Relaxed structures from a DFT study of Br on S's site at the I2 stacking fault on (0001) in CdS (P63mc)

They can include metastable forms and reference structures, such as a clean host or a free molecule. Learned potentials proposed many of the starting structures, and made any amorphous part.

A guest at one site (BrCd96S95, charge +1), relaxed in r2SCAN:
192
Lattice="12.4917 -7.2121 0 0 14.4242 0 -2.082 -1.202 27.0713" pbc="T T T"
Cd 0.003 0.001 0.005
Cd 4.162 0.001 0.004
Cd 2.082 3.603 0.004
S 6.247 -3.608 2.542
S 10.409 -3.606 2.543
S 8.33 -0.001 2.543
S 6.247 3.606 2.542
S 10.409 3.604 2.542
S 0 7.213 2.542
S 4.165 7.213 2.543
S 8.327 7.211 2.542
S 2.082 10.816 2.543
S 0.004 0.002 2.558
S 4.161 0.002 2.556
S 2.082 3.601 2.556
Cd 10.406 -6.009 3.361
Cd 4.165 -2.409 3.361
Cd 8.327 -2.404 3.364
Cd 2.083 1.202 3.393
Cd 6.25 1.203 3.361
Cd 10.41 1.201 3.366
Cd -0.003 4.81 3.361
Cd 4.167 4.81 3.361
Cd 8.329 4.808 3.364
Cd 2.082 8.413 3.364
Cd 6.246 8.414 3.366
Cd -0.001 12.015 3.361
S 10.4 -6.006 5.918
S 4.165 -2.415 5.918
S 8.326 -2.403 5.919
S 6.256 1.206 5.918
S 10.41 1.202 5.92
S -0.008 4.814 5.918
S 4.173 4.814 5.918
S 8.331 4.809 5.919
S 2.082 8.41 5.919
S 6.247 8.414 5.92
S 0 12.009 5.918
S 2.083 1.202 5.96
Cd 6.251 -3.61 6.741
Cd 10.405 -3.603 6.737
Cd -0.024 -0.015 6.715
Cd 4.189 -0.014 6.715
Cd 8.333 -0.002 6.741
Cd 2.082 3.634 6.715
Cd 6.252 3.609 6.737
Cd 10.406 3.603 6.741
Cd 0 7.217 6.742
Cd 4.165 7.217 6.741
Cd 8.323 7.21 6.741
Cd 2.083 10.811 6.736
S 6.25 -3.607 9.299
S 10.403 -3.602 9.296
S -0.034 -0.02 9.291
S 4.199 -0.02 9.291
S 8.331 -0.003 9.299
S 2.082 3.645 9.291
S 6.254 3.61 9.297
S 10.407 3.605 9.299
S 0.002 7.216 9.299
S 4.164 7.215 9.298
S 8.326 7.209 9.299
S 2.083 10.809 9.296
Cd 2.082 1.202 9.781
Cd 10.389 -5.994 10.115
Cd 4.161 -2.43 10.115
Cd 8.322 -2.4 10.132
Cd 6.267 1.218 10.115
Cd 10.41 1.202 10.118
Cd -0.024 4.818 10.115
Cd 4.189 4.818 10.115
Cd 8.335 4.812 10.132
Cd 2.083 8.406 10.132
Cd 6.246 8.414 10.118
Cd 0.004 11.994 10.115
S 10.383 -6.029 12.675
S 4.195 -2.418 12.675
S 8.336 -2.408 12.686
Br 2.082 1.202 12.679
S 6.273 1.183 12.675
S 10.41 1.202 12.672
S 0.003 4.842 12.675
S 4.161 4.841 12.675
S 8.321 4.803 12.685
S 2.083 8.423 12.685
S 6.246 8.414 12.672
S -0.03 12.006 12.674
Cd 8.303 -4.806 13.535
Cd 10.396 -1.181 13.535
Cd 8.353 2.406 13.535
Cd 6.261 6.03 13.535
Cd -0.01 9.593 13.535
Cd 4.175 9.593 13.535
Cd 2.082 -1.492 13.633
Cd 6.267 -1.214 13.553
Cd -0.251 2.549 13.633
Cd 4.416 2.549 13.634
Cd 2.083 6.035 13.553
Cd 10.389 5.998 13.552
S 8.334 -4.811 16.077
S 2.082 -1.201 16.113
S 6.257 -1.208 16.086
S 10.415 -1.206 16.077
S 0.001 2.403 16.114
S 4.164 2.403 16.114
S 8.323 2.401 16.077
S 2.083 6.022 16.086
S 6.241 6.006 16.077
S 10.4 6.004 16.085
S 0.001 9.622 16.077
S 4.164 9.622 16.077
Cd 6.251 -3.616 16.935
Cd -0.024 -0.014 16.943
Cd 4.189 -0.014 16.944
Cd 8.339 0.001 16.935
Cd 2.082 3.634 16.944
Cd 10.406 3.596 16.934
Cd -0.005 7.221 16.935
Cd 4.17 7.221 16.935
Cd 8.318 7.213 16.934
Cd 10.393 -3.596 16.959
Cd 6.263 3.616 16.96
Cd 2.082 10.798 16.959
S 6.247 -3.607 19.472
S 10.408 -3.605 19.487
S 0 0 19.476
S 4.165 0 19.476
S 8.329 0 19.472
S 2.082 3.606 19.476
S 6.248 3.607 19.488
S 10.411 3.606 19.471
S 0 7.213 19.472
S 4.165 7.212 19.472
S 8.328 7.213 19.471
S 2.082 10.816 19.487
Cd 8.324 -4.811 20.322
Cd 2.082 -1.201 20.32
Cd 6.249 -1.204 20.316
Cd 10.41 -1.197 20.32
Cd 0.001 2.403 20.32
Cd 4.164 2.403 20.321
Cd 8.334 2.402 20.32
Cd 2.083 6.013 20.316
Cd 6.247 6.016 20.32
Cd 10.408 6.008 20.317
Cd -0.004 9.614 20.321
Cd 4.169 9.614 20.32
S 8.328 -4.81 22.861
S 2.082 -1.201 22.859
S 6.246 -1.202 22.856
S 10.411 -1.203 22.86
S 0.001 2.402 22.859
S 4.163 2.403 22.86
S 8.33 2.404 22.86
S 2.082 6.009 22.856
S 6.247 6.011 22.859
S 10.411 6.01 22.857
S 0 9.617 22.861
S 4.164 9.616 22.86
Cd 6.247 -3.606 23.693
Cd 10.411 -3.607 23.694
Cd 0 -0.001 23.697
Cd 4.164 -0.001 23.696
Cd 8.328 -0.001 23.692
Cd 2.081 3.606 23.695
Cd 6.246 3.606 23.69
Cd 10.41 3.608 23.697
Cd 0.001 7.212 23.693
Cd 4.164 7.212 23.692
Cd 8.33 7.211 23.697
Cd 2.082 10.819 23.694
S 6.246 -3.606 26.237
S 10.413 -3.608 26.24
S 0 -0.001 26.242
S 4.162 -0.002 26.241
S 8.328 -0.001 26.237
S 2.08 3.604 26.241
S 6.246 3.605 26.235
S 10.41 3.609 26.242
S 0.001 7.212 26.237
S 4.164 7.211 26.237
S 8.331 7.21 26.242
S 2.082 10.821 26.24
Cd 4.164 -4.809 27.063
Cd 8.328 -4.808 27.063
Cd 6.246 -1.203 27.064
Cd 4.165 2.404 27.063
Cd 8.327 2.403 27.063
Cd -2.082 6.01 27.063
Cd 2.082 6.01 27.064
Cd 6.246 6.009 27.063
Cd 0.001 9.615 27.064

A guest at one site (BrCd96S95, charge +1), relaxed in r2SCAN:
192
Lattice="12.4917 -7.2121 0 0 14.4242 0 -2.082 -1.202 27.0713" pbc="T T T"
Cd 6.246 -3.605 0.007
Cd 10.41 -3.606 0.006
Cd 0 0 0.009
Cd 4.164 0 0.006
Cd 8.327 0 0.005
Cd 2.082 3.607 0.006
Cd 6.246 3.606 0.011
Cd 10.41 3.607 0.003
Cd 0.001 7.211 0.007
Cd 4.163 7.211 0.005
Cd 8.329 7.212 0.002
Cd 2.082 10.819 0.006
S 10.408 3.607 2.548
S 8.328 7.211 2.548
S 6.245 -3.605 2.551
S 10.411 -3.606 2.551
S 0.001 0.001 2.554
S 4.164 0.001 2.552
S 8.326 0.001 2.55
S 2.083 3.606 2.552
S 6.245 3.606 2.555
S 0.001 7.211 2.551
S 4.164 7.211 2.55
S 2.083 10.819 2.551
Cd 10.408 -6.01 3.376
Cd 4.164 -2.403 3.38
Cd 8.328 -2.404 3.376
Cd 2.083 1.203 3.381
Cd 6.245 1.202 3.382
Cd 10.41 1.203 3.374
Cd 0.001 4.807 3.38
Cd 4.163 4.808 3.382
Cd 8.328 4.808 3.38
Cd 2.082 8.415 3.376
Cd 6.247 8.414 3.374
Cd -0.001 12.019 3.376
S 10.407 -6.01 5.925
S 4.164 -2.403 5.931
S 8.329 -2.406 5.925
S 2.083 1.202 5.933
S 6.246 1.202 5.934
S 10.412 1.203 5.924
S 0.001 4.807 5.931
S 4.164 4.808 5.934
S 8.327 4.808 5.93
S 2.081 8.416 5.925
S 6.248 8.416 5.924
S -0.001 12.018 5.925
Cd 6.247 -3.606 6.748
Cd 10.41 -3.607 6.749
Cd -0.004 -0.002 6.739
Cd 8.332 -0.002 6.74
Cd 10.41 3.605 6.749
Cd 0.001 7.213 6.748
Cd 4.164 7.217 6.74
Cd 8.327 7.213 6.749
Cd 2.081 10.819 6.749
Cd 4.164 -0.001 6.754
Cd 2.081 3.607 6.754
Cd 6.247 3.607 6.754
S 6.248 -3.602 9.304
S 10.412 -3.61 9.304
S -0.014 -0.008 9.295
S 4.164 0.003 9.313
S 8.342 -0.008 9.296
S 2.084 3.605 9.314
S 6.244 3.605 9.313
S 10.408 3.602 9.304
S 0.005 7.212 9.303
S 4.164 7.228 9.296
S 8.324 7.212 9.304
S 2.08 10.822 9.304
Cd 10.404 -6.012 10.122
Cd 4.164 -2.407 10.117
Cd 8.332 -2.408 10.122
Cd 2.062 1.19 10.096
Cd 6.267 1.19 10.096
Cd 10.416 1.2 10.122
Cd -0.003 4.81 10.117
Cd 4.164 4.832 10.096
Cd 8.331 4.81 10.118
Cd 2.081 8.42 10.122
Cd 6.248 8.42 10.122
Cd -0.004 12.016 10.122
S 10.408 -6.013 12.68
S 4.164 -2.414 12.68
S 8.332 -2.404 12.68
S 2.052 1.184 12.673
S 6.276 1.185 12.673
S 10.412 1.199 12.68
S -0.009 4.813 12.68
S 4.164 4.843 12.673
S 8.337 4.813 12.68
S 2.084 8.418 12.68
S 6.244 8.418 12.68
S -0.004 12.02 12.68
Cd 4.164 2.404 13.192
Cd 8.328 -4.808 13.501
Cd 2.085 -1.228 13.499
Cd 6.243 -1.227 13.499
Cd 10.403 -1.198 13.521
Cd -0.02 2.42 13.499
Cd 8.348 2.42 13.499
Cd 2.058 6.02 13.499
Cd 6.27 6.02 13.499
Cd 10.417 6.014 13.521
Cd 0 9.616 13.501
Cd 4.164 9.608 13.521
S 8.328 -4.808 16.055
S 2.05 -1.216 16.059
S 6.278 -1.216 16.059
S 10.416 -1.206 16.074
S -0.028 2.383 16.059
Br 4.164 2.404 16.075
S 8.356 2.383 16.059
S 2.086 6.045 16.059
S 6.242 6.044 16.059
S 10.404 6.006 16.074
S 0 9.616 16.055
S 4.164 9.623 16.074
Cd 6.258 -3.629 16.92
Cd 10.384 -3.605 16.92
Cd -0.02 -0.012 16.946
Cd 8.348 -0.012 16.946
Cd 10.435 3.607 16.92
Cd -0.014 7.234 16.92
Cd 4.164 7.235 16.946
Cd 8.341 7.234 16.92
Cd 2.07 10.795 16.92
Cd 4.164 -0.297 17.019
Cd 1.825 3.754 17.019
Cd 6.504 3.755 17.02
S 6.246 -3.606 19.462
S 10.41 -3.606 19.462
S 0.001 0 19.478
S 4.164 -0.011 19.499
S 8.327 0 19.479
S 2.072 3.612 19.5
S 6.256 3.612 19.5
S 10.41 3.606 19.462
S 0.001 7.212 19.462
S 4.164 7.211 19.479
S 8.328 7.212 19.462
S 2.082 10.819 19.462
Cd 8.328 -4.808 20.313
Cd 2.064 -1.217 20.339
Cd 6.264 -1.217 20.339
Cd 10.415 -1.205 20.316
Cd -0.022 2.396 20.339
Cd 4.164 2.404 20.311
Cd 8.351 2.396 20.34
Cd 2.078 6.034 20.34
Cd 6.25 6.034 20.34
Cd 10.406 6.008 20.316
Cd 0 9.616 20.313
Cd 4.164 9.622 20.316
S 4.164 2.404 22.844
S 8.328 -4.808 22.851
S 2.08 -1.203 22.869
S 6.248 -1.203 22.869
S 10.412 -1.203 22.854
S -0.001 2.403 22.869
S 8.33 2.403 22.869
S 2.082 6.012 22.869
S 6.246 6.012 22.87
S 10.409 6.009 22.853
S 0 9.616 22.851
S 4.164 9.618 22.854
Cd 6.247 -3.611 23.703
Cd 10.405 -3.604 23.702
Cd -0.005 -0.003 23.706
Cd 4.164 0.002 23.702
Cd 8.334 -0.004 23.705
Cd 2.084 3.605 23.702
Cd 6.244 3.605 23.701
Cd 10.415 3.609 23.703
Cd -0.004 7.216 23.703
Cd 4.164 7.219 23.705
Cd 8.333 7.216 23.703
Cd 2.081 10.813 23.702
S 6.246 -3.607 26.242
S 10.41 -3.606 26.242
S -0.001 0 26.245
S 4.164 0.002 26.241
S 8.329 -0.001 26.244
S 2.083 3.605 26.241
S 6.243 3.605 26.24
S 10.411 3.607 26.242
S -0.001 7.213 26.242
S 4.164 7.213 26.244
S 8.329 7.213 26.242
S 2.082 10.818 26.242

A guest at one site (BrCd96S95, charge +1), relaxed in r2SCAN:
192
Lattice="12.4917 -7.2121 0 0 14.4242 0 -2.082 -1.202 27.0713" pbc="T T T"
Cd 0 0 0.011
S 6.248 -3.607 2.535
S 10.41 -3.595 2.536
S 4.174 -0.005 2.535
S 8.328 0 2.536
S 2.083 3.617 2.535
S 6.244 3.605 2.536
S 10.401 3.6 2.535
S 0 7.214 2.535
S 4.164 7.212 2.536
S 8.319 7.207 2.535
S 2.091 10.812 2.536
S 0 0 2.578
Cd 10.386 -5.996 3.333
Cd 2.107 1.216 3.333
Cd 0 11.992 3.333
Cd 4.17 -2.407 3.356
Cd 8.324 -2.401 3.357
Cd 6.251 1.204 3.357
Cd 10.409 1.196 3.357
Cd 0 4.814 3.356
Cd 4.169 4.811 3.357
Cd 8.323 4.805 3.356
Cd 2.083 8.409 3.357
Cd 6.241 8.416 3.357
S 10.376 -5.99 5.91
S 4.169 -2.407 5.916
S 8.322 -2.403 5.914
S 2.116 1.222 5.91
S 6.25 1.206 5.914
S 10.412 1.196 5.914
S 0 4.814 5.916
S 4.17 4.81 5.914
S 8.323 4.805 5.916
S 2.081 8.409 5.914
S 6.242 8.418 5.914
S 0 11.981 5.91
Cd 0 0 6.405
Cd 6.25 -3.608 6.75
Cd 10.408 -3.581 6.734
Cd 4.187 -0.011 6.734
Cd 8.328 0 6.735
Cd 2.084 3.631 6.734
Cd 6.243 3.604 6.75
Cd 10.389 3.592 6.734
Cd 0 7.216 6.75
Cd 4.164 7.212 6.735
Cd 8.305 7.201 6.734
Cd 2.103 10.804 6.734
S 6.255 -3.611 9.302
S 10.415 -3.572 9.293
Br 0.001 0 9.297
S 4.191 -0.021 9.293
S 8.328 0 9.289
S 2.078 3.64 9.293
S 6.238 3.601 9.302
S 10.379 3.593 9.293
S 0 7.222 9.303
S 4.164 7.212 9.289
S 8.302 7.192 9.293
S 2.114 10.805 9.293
Cd 8.315 -2.384 10.148
Cd 6.271 1.204 10.148
Cd 10.4 1.18 10.148
Cd 4.178 4.828 10.148
Cd 2.093 8.392 10.148
Cd 6.222 8.416 10.148
Cd 10.16 -5.866 10.246
Cd 4.187 -2.417 10.168
Cd 2.333 1.347 10.246
Cd 0 4.834 10.168
Cd 8.306 4.795 10.168
Cd 0 11.731 10.246
S 10.411 -6.01 12.727
S 4.175 -2.41 12.701
S 8.333 -2.407 12.69
S 2.082 1.202 12.727
S 6.241 1.199 12.69
S 10.41 1.208 12.69
S 0 4.821 12.701
S 4.159 4.805 12.69
S 8.317 4.802 12.7
S 2.082 8.421 12.69
S 6.252 8.411 12.69
S 0 12.021 12.727
Cd 6.257 -1.201 13.547
Cd 10.404 -1.193 13.547
Cd 8.323 2.394 13.547
Cd 2.088 6.02 13.547
Cd 6.235 6.011 13.547
Cd 4.169 9.606 13.547
Cd 8.311 -4.798 13.571
Cd 2.107 -1.216 13.555
Cd 0 2.433 13.555
Cd 4.182 2.414 13.571
Cd 10.385 5.996 13.555
Cd 0 9.596 13.571
S 8.327 -4.808 16.1
S 2.082 -1.202 16.088
S 6.248 -1.202 16.085
S 10.409 -1.201 16.085
S 0 2.404 16.088
S 4.166 2.405 16.1
S 8.327 2.403 16.085
S 2.083 6.012 16.085
S 6.245 6.01 16.085
S 10.409 6.01 16.088
S 0 9.615 16.1
S 4.165 9.615 16.085
Cd 6.242 -3.604 16.937
Cd 10.411 -3.602 16.937
Cd 0 0 16.934
Cd 4.167 -0.003 16.935
Cd 8.328 0.001 16.935
Cd 2.081 3.611 16.935
Cd 6.251 3.609 16.938
Cd 10.405 3.605 16.936
Cd 0 7.207 16.937
Cd 4.165 7.212 16.935
Cd 8.325 7.209 16.936
Cd 2.086 10.817 16.936
S 6.246 -3.606 19.476
S 10.41 -3.607 19.476
S -0.001 -0.001 19.473
S 4.163 -0.001 19.475
S 8.328 0.001 19.475
S 2.081 3.606 19.475
S 6.248 3.607 19.477
S 10.409 3.607 19.475
S 0 7.212 19.476
S 4.165 7.211 19.475
S 8.329 7.211 19.475
S 2.082 10.819 19.476
Cd 8.328 -4.809 20.31
Cd 2.081 -1.201 20.312
Cd 6.246 -1.202 20.309
Cd 10.409 -1.202 20.309
Cd 0 2.402 20.312
Cd 4.164 2.404 20.306
Cd 8.329 2.404 20.313
Cd 2.083 6.01 20.309
Cd 6.247 6.011 20.314
Cd 10.41 6.01 20.314
Cd -0.001 9.617 20.31
Cd 4.164 9.616 20.309
S 8.328 -4.811 22.856
S 2.079 -1.2 22.857
S 6.246 -1.202 22.854
S 10.41 -1.202 22.854
S 0 2.401 22.857
S 4.164 2.404 22.851
S 8.331 2.405 22.859
S 2.082 6.01 22.854
S 6.249 6.012 22.859
S 10.41 6.01 22.859
S -0.002 9.618 22.856
S 4.164 9.616 22.854
Cd 6.246 -3.606 23.68
Cd 10.41 -3.606 23.68
Cd -0.002 -0.001 23.693
Cd 4.164 0 23.68
Cd 8.328 0 23.681
Cd 2.083 3.606 23.68
Cd 6.245 3.606 23.68
Cd 10.41 3.609 23.692
Cd 0 7.212 23.68
Cd 4.164 7.212 23.681
Cd 8.33 7.211 23.692
Cd 2.082 10.818 23.68
S 6.245 -3.606 26.23
S 10.41 -3.605 26.23
S -0.004 -0.002 26.245
S 4.165 0.001 26.23
S 8.328 -0.001 26.231
S 2.083 3.606 26.23
S 6.245 3.605 26.231
S 10.41 3.61 26.245
S 0 7.211 26.23
S 4.163 7.213 26.231
S 8.332 7.21 26.245
S 2.083 10.818 26.231
Cd 2.086 -1.203 27.05
Cd 0.001 2.408 27.05
Cd 8.325 2.401 27.05
Cd 6.242 6.009 27.05
Cd 8.327 -4.804 27.05
Cd 6.246 -1.202 27.053
Cd 4.164 2.404 27.052
Cd -2.082 6.01 27.052
Cd 2.082 6.01 27.053
Cd 0.003 9.613 27.05
Cd 4.165 9.616 27.052

A guest at one site (BrCd96S95, charge +1), relaxed in r2SCAN:
192
Lattice="12.4917 -7.2121 0 0 14.4242 0 -2.082 -1.202 27.0713" pbc="T T T"
S 6.252 -3.609 2.539
S 10.415 -3.57 2.525
Br 0 0.001 2.53
S 4.192 -0.021 2.525
S 8.328 0.001 2.52
S 2.077 3.642 2.525
S 6.239 3.603 2.539
S 10.377 3.594 2.525
S 0 7.22 2.539
S 4.164 7.213 2.52
S 8.3 7.191 2.525
S 2.115 10.806 2.525
Cd 4.185 -2.415 3.41
Cd 8.315 -2.382 3.381
Cd 6.271 1.203 3.381
Cd 10.398 1.181 3.382
Cd 0 4.833 3.41
Cd 4.177 4.83 3.381
Cd 8.307 4.797 3.41
Cd 2.094 8.393 3.381
Cd 6.221 8.416 3.381
Cd 10.157 -5.864 3.476
Cd 2.334 1.348 3.476
Cd 0 11.73 3.476
S 4.164 -2.403 5.942
S 8.328 -2.404 5.923
S 6.245 1.203 5.923
S 10.41 1.203 5.923
S 0 4.809 5.942
S 4.164 4.809 5.923
S 8.328 4.809 5.942
S 2.082 8.416 5.923
S 6.247 8.415 5.923
S 10.401 -6.004 5.958
S 2.091 1.208 5.958
S 0 12.011 5.958
Cd 6.251 -3.608 6.778
Cd 10.405 -3.583 6.8
Cd 0 0.001 6.773
Cd 4.186 -0.006 6.8
Cd 8.328 0.001 6.774
Cd 2.086 3.63 6.8
Cd 6.241 3.604 6.778
Cd 10.392 3.592 6.8
Cd 0 7.219 6.778
Cd 4.164 7.213 6.774
Cd 8.306 7.205 6.801
Cd 2.099 10.804 6.8
S 6.247 -3.606 9.316
S 10.41 -3.604 9.33
S 0 0.001 9.307
S 4.166 0.001 9.33
S 8.328 0 9.313
S 2.083 3.609 9.33
S 6.245 3.606 9.316
S 10.408 3.606 9.331
S 0 7.215 9.316
S 4.163 7.214 9.313
S 8.326 7.212 9.331
S 2.083 10.819 9.33
Cd 10.411 -6.01 10.163
Cd 4.169 -2.406 10.165
Cd 8.324 -2.4 10.162
Cd 2.08 1.202 10.162
Cd 6.252 1.205 10.162
Cd 10.408 1.198 10.162
Cd 0 4.815 10.165
Cd 4.168 4.813 10.162
Cd 8.322 4.806 10.167
Cd 2.082 8.41 10.162
Cd 6.241 8.417 10.163
Cd 0 12.023 10.163
S 10.411 -6.011 12.703
S 4.163 -2.403 12.705
S 8.327 -2.404 12.703
S 2.081 1.202 12.701
S 6.248 1.204 12.703
S 10.409 1.202 12.703
S 0 4.809 12.705
S 4.166 4.811 12.703
S 8.327 4.809 12.707
S 2.08 8.415 12.703
S 6.245 8.415 12.703
S -0.001 12.023 12.703
Cd 8.328 -4.809 13.539
Cd 2.081 -1.2 13.542
Cd 6.246 -1.2 13.539
Cd 10.409 -1.202 13.54
Cd 0 2.404 13.542
Cd 4.164 2.405 13.535
Cd 8.329 2.405 13.544
Cd 2.083 6.011 13.539
Cd 6.246 6.013 13.544
Cd 10.409 6.011 13.544
Cd -0.002 9.618 13.539
Cd 4.163 9.617 13.54
S 8.328 -4.81 16.086
S 2.079 -1.199 16.088
S 6.246 -1.201 16.084
S 10.409 -1.202 16.085
S 0 2.402 16.088
S 4.164 2.405 16.081
S 8.33 2.406 16.09
S 2.082 6.011 16.084
S 6.248 6.013 16.09
S 10.409 6.011 16.091
S -0.003 9.619 16.086
S 4.163 9.617 16.085
Cd 6.246 -3.605 16.914
Cd 10.409 -3.605 16.915
Cd -0.002 0 16.927
Cd 4.164 0.002 16.914
Cd 8.327 0.001 16.915
Cd 2.082 3.607 16.914
Cd 6.245 3.607 16.914
Cd 10.41 3.609 16.927
Cd 0 7.214 16.914
Cd 4.163 7.213 16.915
Cd 8.33 7.212 16.927
Cd 2.081 10.819 16.915
S 6.245 -3.604 19.464
S 10.409 -3.604 19.465
S -0.004 -0.001 19.479
S 4.165 0.002 19.464
S 8.327 0 19.465
S 2.083 3.608 19.464
S 6.245 3.607 19.465
S 10.41 3.611 19.48
S 0 7.212 19.464
S 4.162 7.214 19.465
S 8.331 7.211 19.48
S 2.082 10.819 19.465
Cd 8.326 -4.803 20.284
Cd 2.086 -1.202 20.284
Cd 6.245 -1.201 20.287
Cd 10.41 -1.201 20.285
Cd 0.001 2.409 20.284
Cd 4.163 2.405 20.286
Cd 8.325 2.402 20.284
Cd 2.081 6.011 20.287
Cd 6.242 6.01 20.284
Cd 10.409 6.011 20.316
Cd 0.003 9.614 20.284
Cd 4.164 9.617 20.285
S 8.327 -4.796 22.841
S 2.091 -1.206 22.84
S 6.245 -1.201 22.841
S 10.41 -1.199 22.84
S 0 2.416 22.841
S 4.162 2.404 22.84
S 8.319 2.399 22.841
S 2.082 6.011 22.841
S 6.236 6.006 22.841
S 0.009 9.611 22.841
S 4.166 9.616 22.84
S 10.41 6.011 22.884
Cd 0.024 0.015 23.638
Cd 10.409 3.579 23.639
Cd 8.303 7.227 23.638
Cd 6.241 -3.602 23.662
Cd 10.41 -3.599 23.661
Cd 4.169 0.003 23.662
Cd 8.327 -0.005 23.662
Cd 2.086 3.61 23.662
Cd 6.24 3.604 23.661
Cd 0 7.207 23.662
Cd 4.158 7.216 23.662
Cd 2.087 10.816 23.661
S 6.239 -3.604 26.219
S 10.41 -3.599 26.22
S 0.034 0.02 26.215
S 4.168 0.006 26.219
S 8.33 -0.005 26.219
S 2.088 3.608 26.219
S 6.24 3.604 26.22
S 10.41 3.567 26.216
S -0.003 7.207 26.219
S 4.16 7.218 26.219
S 8.294 7.232 26.215
S 2.087 10.816 26.22
Cd 10.41 6.011 26.707
Cd 8.326 -4.782 27.037
Cd 2.105 -1.213 27.038
Cd 6.246 -1.201 27.038
Cd 0.001 2.431 27.038
Cd 8.306 2.39 27.038
Cd 2.082 6.011 27.038
Cd 6.223 5.999 27.038
Cd 0.021 9.603 27.038
Cd 4.166 -4.809 27.057
Cd 10.409 -1.198 27.057
Cd 4.161 2.403 27.057
